Relaxed surfaces of Ta2C3 (I-43d)

Miller indices refer to the conventional cell with roughly a = 7.3 Å. A slab's termination, or an adsorbate's site, needn't be the most stable one. Unless it was free, the lattice is the bulk crystal's, which may come from another functional.

A (310) slab (60 C and 40 Ta atoms), relaxed in r2SCAN with the first 32 atoms held:
100
Lattice="7.3993 0 0 -3.6997 11.6993 0 0 0 26.3978" pbc="T T F"
C -1.85 5.917 11.343
Ta 0.409 6.367 11.286
C 3.7 11.498 11.478
Ta -1.441 11.182 11.804
C 5.549 1.822 11.928
C 2.062 7.605 12.13
C 3.487 7.605 12.13
C 1.85 1.688 12.331
Ta 5.959 4.027 12.456
C 3.7 3.711 12.782
C -1.85 9.292 12.916
Ta 0.409 8.842 12.974
Ta 1.441 3.769 13.232
C 3.7 5.063 13.232
Ta 3.29 9.618 13.232
C 0.212 11.114 13.3
C 1.637 11.114 13.3
Ta 6.99 0.911 13.367
C 0 5.466 13.367
Ta 5.14 6.761 13.367
Ta 4.109 1.688 13.626
C 1.85 1.237 13.683
C 0 6.818 13.817
Ta 2.259 6.502 14.143
C -1.85 8.842 14.268
C -0.212 2.925 14.47
C 5.762 2.925 14.47
C 1.85 8.707 14.671
Ta -1.441 11.047 14.796
C 3.7 10.731 15.122
Ta 4.109 4.162 15.313
C 1.85 4.613 15.256
C -1.75 5.659 7.513
C 0.441 11.568 7.699
C -0.597 5.042 7.771
C 1.628 6.895 8.079
C 0.116 1.133 8.162
Ta 2.556 1.362 8.241
C 0.569 2.421 8.235
C 1.551 10.88 8.176
Ta 3.814 6.4 8.297
C 4.093 3.045 8.404
C -2.317 9.076 8.481
C 3.388 4.215 8.592
C 3.784 8.627 8.636
Ta -0.412 7.142 8.671
Ta 5.337 1.398 8.774
Ta 1.092 4.296 8.861
Ta 3.594 10.848 8.889
Ta -0.625 10.158 9.034
C 1.773 6.507 9.466
Ta 5.576 4.405 9.574
C 2.133 0.231 9.836
Ta 1.95 8.654 9.837
C 5.212 6.454 10.01
C 3.546 0.699 10.165
Ta 0.538 1.721 10.47
C 5.629 2.412 10.643
C -0.248 8.376 10.606
Ta 3.343 2.801 10.839
Ta -2.53 8.513 10.762
C 0.285 3.992 10.91
C 0.234 9.713 10.918
Ta 3.246 5.855 11.015
C 3.371 10.141 10.961
C 1.677 4.355 11.082
Ta 1.556 11.374 11.173
C 5.366 6.133 15.433
Ta 1.542 10.857 15.439
C 7.076 0.455 15.53
C 3.979 6.549 15.522
Ta -0.397 4.699 15.554
C 3.889 0.797 15.72
Ta -0.628 7.797 15.662
Ta 1.234 2.17 15.838
C 1.606 7.97 15.928
C 3.474 2.171 16.046
Ta 3.669 8.691 15.989
C -0.298 9.757 16.644
C 1.434 4.151 16.727
Ta 5.742 1.815 16.755
Ta 2.247 6.119 16.984
C -1.352 10.648 17.047
C 5.516 3.971 17.234
Ta -3.328 11.263 17.353
Ta 4.996 6.239 17.558
Ta 3.182 0.717 17.778
Ta 3.449 3.571 17.849
C 0.08 1.944 17.931
Ta 1.319 8.82 17.903
C 5.36 0.116 18.046
C 3.734 7.879 18.143
Ta -1.739 8.874 18.137
C 1.331 1.533 18.162
C 3.505 9.299 18.231
Ta -0.102 4.862 18.295
C 0.897 6.783 18.489
C -0.425 7.242 18.477
C 5.281 4.36 18.685
C 0.99 10.908 18.709

A (211) slab (48 C and 32 Ta atoms), relaxed in r2SCAN with the first 26 atoms held:
80
Lattice="6.408 0 0 0 10.4642 0 0 0 26.8096" pbc="T T F"
C 6.285 1.308 11.721
C 3.081 3.924 11.721
Ta 4.036 0 11.807
Ta 0.832 5.232 11.807
Ta 1.9 2.037 12.315
Ta 5.104 3.195 12.315
Ta 2.845 7.848 12.65
Ta 6.049 7.848 12.65
C 5.217 5.382 12.736
C 2.013 10.314 12.736
C 4.395 6.39 13.318
C 1.191 9.306 13.318
C 4.149 1.458 13.492
C 0.945 3.774 13.492
C 1.191 6.54 13.578
C 4.395 9.156 13.578
Ta 6.172 0.579 13.826
Ta 2.968 4.653 13.826
C 3.327 2.466 14.073
C 0.123 2.766 14.073
C 2.013 6.54 14.742
C 5.217 9.156 14.742
Ta 2.968 0 14.828
Ta 6.172 5.232 14.828
Ta 4.036 7.269 15.336
Ta 0.832 8.427 15.336
C 6.242 1.663 7.799
C 2.594 2.332 7.799
C 5.798 2.9 7.799
C 3.038 3.57 7.799
C 3.163 6.338 7.802
C 6.367 9.359 7.802
C 4.344 6.947 7.918
C 1.14 8.749 7.918
Ta 1.631 0.496 8.177
Ta 4.835 4.736 8.177
Ta 5.031 0.049 8.955
Ta 1.827 5.183 8.955
Ta 5.931 7.588 9.135
Ta 2.727 8.108 9.135
Ta 0.51 2.376 9.823
Ta 3.714 2.856 9.823
C 6.164 5.483 9.814
C 2.96 10.213 9.814
C 2.374 1.061 10.266
C 5.578 4.171 10.266
C 5.19 1.487 10.702
C 1.986 3.745 10.702
C 2.26 6.57 10.687
C 5.464 9.126 10.687
C 1.341 7.674 10.879
C 4.545 8.023 10.879
Ta 4.291 5.833 10.951
Ta 1.087 9.863 10.951
C 0.988 0.276 15.628
Ta 1.739 2.546 15.594
Ta 4.943 2.687 15.594
C 4.192 4.956 15.628
C 6.27 0.952 16.271
C 3.066 4.28 16.271
C 6.113 6.681 16.307
C 2.909 9.015 16.307
C 3.415 1.364 16.643
C 0.211 3.868 16.643
Ta 1.616 5.726 17.095
Ta 4.82 9.97 17.095
C 5.533 7.427 17.359
C 2.329 8.269 17.359
Ta 1.68 0.13 17.641
Ta 4.884 5.102 17.641
Ta 5.967 2.202 18.047
Ta 2.763 3.03 18.047
C 3.745 1.094 18.108
C 0.541 4.138 18.108
Ta 3.918 7.66 18.684
Ta 0.714 8.036 18.684
C 3.15 5.609 18.908
C 6.354 10.088 18.908
C 2.115 6.46 19.24
C 5.319 9.236 19.24

A (321) slab (72 C and 48 Ta atoms), relaxed in r2SCAN with the first 46 atoms held:
120
Lattice="6.408 0 0 -2.136 15.9843 0 0 0 27.4134" pbc="T T F"
C 2.259 2.822 11.405
C 2.013 5.554 11.843
C 3.081 9.55 11.843
Ta 1.9 14.716 11.891
Ta 4.036 4.628 12.005
C 6.285 0.033 12.053
Ta 0.709 11.988 12.224
Ta 3.913 11.988 12.224
C 5.217 7.828 12.28
C 3.081 2.602 12.548
C 1.191 6.434 12.604
C 2.259 10.43 12.604
C 4.395 6.729 12.661
Ta 1.9 0.637 12.775
Ta 0.832 8.629 12.775
C -0.123 14.393 12.775
Ta 0.832 3.87 12.88
C -0.945 10.528 12.888
Ta 5.104 1.773 12.994
C -0.945 13.294 13.156
C 2.259 13.097 13.383
C 5.217 3.842 13.82
C 2.013 15.83 13.82
Ta 4.036 9.008 13.869
C -0.123 10.308 14.031
Ta 4.036 14.903 13.982
Ta -0.359 6.28 14.201
Ta 2.845 6.28 14.201
C 0.945 2.12 14.258
C 3.081 12.877 14.525
C 3.327 0.725 14.582
C 0.123 1.02 14.639
C 4.395 4.721 14.582
Ta 2.968 2.92 14.752
C 2.013 8.685 14.752
Ta 1.9 10.912 14.752
C 1.191 4.82 14.866
Ta 0.832 14.145 14.857
Ta -1.304 12.049 14.971
C 1.191 7.585 15.133
C 4.395 7.389 15.36
Ta -0.236 3.299 15.846
C 4.149 10.121 15.798
C -1.191 14.117 15.798
C 2.013 4.6 16.008
Ta -0.236 9.194 15.96
C 4.303 13.92 7.635
C -0.859 13.349 7.756
C -0.564 6.448 8.011
C 6.276 0.838 8.128
C 2.542 9.203 8.063
C 3.427 10.258 8.225
C 5.693 2 8.324
Ta -0.734 15.448 8.323
C 0.254 5.52 8.473
C 3.21 3.223 8.615
Ta 1.456 7.533 8.584
Ta 4.395 8.083 8.553
C 2.139 2.532 8.81
Ta 3.952 12.187 8.915
Ta 2.994 15.02 9.023
Ta 5.188 3.824 9.115
C 3.108 6.375 9.067
Ta 0.65 13.027 9.213
C -0.245 8.437 9.548
C 1.026 15.397 9.601
Ta 1.761 4.686 9.914
C 3.999 5.67 9.919
Ta 2.071 10.194 10.021
C 0.158 11.082 10.12
Ta 0.704 1.741 10.171
C 2.183 0.107 10.429
Ta 3.781 1.682 10.372
C 0.86 8.366 10.499
C -0.911 11.979 10.458
C 2.373 12.41 10.584
C 3.316 13.52 10.595
Ta -0.52 6.492 10.701
Ta 5.113 9.666 10.944
Ta -1.111 14.26 10.949
C 5.36 0.33 11.004
C -0.264 4.377 11.027
C 5.506 3.061 11.143
Ta 2.972 7.403 11.084
Ta 4.85 0.722 16.044
Ta 1.65 0.397 16.062
C 0.804 12.434 16.083
C 4.169 14.906 16.493
Ta 4.021 5.336 16.639
C 3.161 10.794 16.626
C 5.076 7.256 16.67
Ta 2.858 8.322 16.778
C 0.213 11.366 16.805
C 4.303 2.806 16.869
C 1.301 15.115 16.851
Ta 2.792 13.249 16.975
Ta 0.577 5.733 17.248
C 0.527 1.73 17.406
Ta 2.289 3.174 17.726
Ta -0.32 13.6 17.651
C 0.88 8.816 17.808
C 4.144 1.832 18.047
Ta 4.856 10.833 17.978
C 2.585 6.428 18.053
C 1.761 14.658 18.223
Ta 1.925 10.743 18.337
C 2.694 5.105 18.431
Ta 3.869 15.955 18.352
Ta 2.629 0.406 18.545
Ta 5.739 3.217 18.564
Ta -1.039 8.016 18.63
C 4.413 12.921 18.764
C 0.904 1.822 18.941
C 3.532 9.271 18.984
C 3.306 12.199 19.014
C 0.377 9.532 19.104
C -0.287 5.16 19.241
C 0.194 6.363 19.53
Ta 1.731 7.799 19.469
C 3.725 8.294 19.959

A (110) slab (24 C and 16 Ta atoms), relaxed in r2SCAN with the first 16 atoms held:
40
Lattice="6.408 0 0 -2.136 6.0415 0 0 0 25.214" pbc="T T F"
Ta -0.236 4.197 10.645
C 3.081 0.087 11.074
Ta 4.036 2.179 11.224
Ta 2.968 5.199 11.224
C 2.013 3.107 11.374
Ta 0.832 1.176 11.803
C 1.191 3.689 12.382
C 4.395 3.949 12.532
C -1.191 5.113 12.532
C 5.217 0.842 12.682
Ta 0.832 5.707 13.261
C 4.395 1.424 13.69
Ta -0.359 3.021 13.84
Ta 2.845 3.021 13.84
C 1.191 1.424 13.99
Ta 4.036 5.707 14.419
C 0.473 4.368 7.468
C -0.453 5.355 7.461
Ta 4.99 3.406 8.109
Ta 1.502 3.139 8.81
C 3.17 4.551 8.812
Ta 1.404 6.009 8.781
Ta 0.326 0.218 8.901
C 4.897 1.504 9.106
C -0.367 2.16 9.74
C 4.183 4.163 9.821
C 2.018 0.361 10.119
C 1.872 0.542 14.968
C 2.125 4.989 15.07
C 4.486 3.796 15.226
C 1.175 3.944 15.329
Ta 3.893 1.006 15.921
C 5.102 2.871 16.186
Ta 0.651 1.832 16.254
Ta -0.546 5.009 16.546
Ta 3.021 3.724 16.774
C 6.12 0.274 17.252
C 2.41 0.562 17.607
C 2.563 1.877 17.612
C 3.961 5.157 17.89
